Relaxed surfaces of ScMoGe (Pnma)

Miller indices refer to the conventional cell with roughly a = 7.1 Å, b = 3.6 Å, c = 8.3 Å. A slab's termination, or an adsorbate's site, needn't be the most stable one. Unless it was free, the lattice is the bulk crystal's, which may come from another functional.

A (101) slab (8 Ge, 8 Mo and 8 Sc atoms), relaxed in r2SCAN:
24
Lattice="3.5669 0 0 0 10.9115 0 0 0 24.5039" pbc="T T F"
Ge 0.892 8.329 7.436
Sc 2.675 10.384 7.612
Sc 0.892 5.535 8.091
Mo 2.675 2.996 8.692
Ge 0.892 1.1 8.884
Mo 2.675 7.697 9.229
Mo 0.892 9.529 9.946
Ge 2.675 5.223 10.175
Mo 0.892 3.361 10.45
Sc 2.675 0.789 11.058
Sc 0.892 6.707 11.617
Ge 2.675 8.868 11.705
Ge 0.892 2.044 12.799
Sc 2.675 4.204 12.887
Sc 0.892 10.122 13.446
Mo 2.675 7.55 14.054
Ge 0.892 5.689 14.329
Mo 2.675 1.382 14.558
Mo 0.892 3.214 15.275
Ge 2.675 9.812 15.62
Mo 0.892 7.916 15.812
Sc 2.675 5.376 16.413
Sc 0.892 0.527 16.892
Ge 2.675 2.582 17.068

A (001) slab (8 Ge, 8 Mo and 8 Sc atoms), relaxed in r2SCAN:
24
Lattice="3.5669 0 0 0 7.0771 0 0 0 30.0999" pbc="T T F"
Sc 0.892 3.874 7.57
Ge 2.675 1.755 7.659
Mo 2.675 6.25 8.391
Mo 0.892 0.864 9.294
Ge 0.892 5.299 9.991
Sc 2.675 3.2 10.207
Sc 2.675 6.719 11.577
Ge 0.892 1.757 11.816
Mo 0.892 4.397 12.515
Mo 2.675 2.686 13.439
Ge 2.675 5.313 14.141
Sc 0.892 0.349 14.351
Sc 0.892 3.887 15.749
Ge 2.675 1.775 15.959
Mo 2.675 6.225 16.661
Mo 0.892 0.858 17.585
Ge 0.892 5.295 18.284
Sc 2.675 3.18 18.523
Sc 2.675 6.739 19.893
Ge 0.892 1.761 20.109
Mo 0.892 4.403 20.806
Mo 2.675 2.711 21.709
Ge 2.675 5.293 22.441
Sc 0.892 0.335 22.53

A (102) slab (12 Ge, 12 Mo and 12 Sc atoms), relaxed in r2SCAN with the first 12 atoms held:
36
Lattice="3.5669 0 0 0 16.4109 0 0 0 25.1127" pbc="T T F"
Sc 0.892 3.815 11.032
Mo 2.675 6.285 11.426
Mo 0.892 8.225 11.495
Sc 2.675 10.695 11.89
Mo 2.675 1.599 12.422
Sc 2.675 14.461 12.464
Ge 2.675 4.224 13.143
Ge 0.892 12.419 13.137
Ge 2.675 8.195 13.366
Ge 0.892 16.39 13.36
Sc 0.892 6.153 14.039
Mo 0.892 2.604 14.081
Sc 0.892 14.273 7.535
Mo 2.675 0.312 7.929
Mo 0.892 2.044 7.957
Sc 2.675 4.432 8.344
Mo 2.675 12.04 8.918
Sc 2.675 8.38 9.081
Ge 0.892 6.26 9.507
Ge 2.675 14.613 9.586
Ge 0.892 10.307 9.724
Ge 2.675 2.077 9.865
Sc 0.892 0.054 10.477
Mo 0.892 12.935 10.473
Sc 0.892 9.925 14.644
Mo 2.675 12.353 14.986
Mo 0.892 14.302 15.084
Sc 2.675 0.38 15.562
Mo 2.675 7.698 15.987
Sc 2.675 4.192 16.129
Ge 0.892 2.151 16.629
Ge 2.675 10.361 16.768
Ge 2.675 14.27 16.968
Ge 0.892 6.083 17.084
Mo 0.892 8.597 17.47
Sc 0.892 12.303 17.49
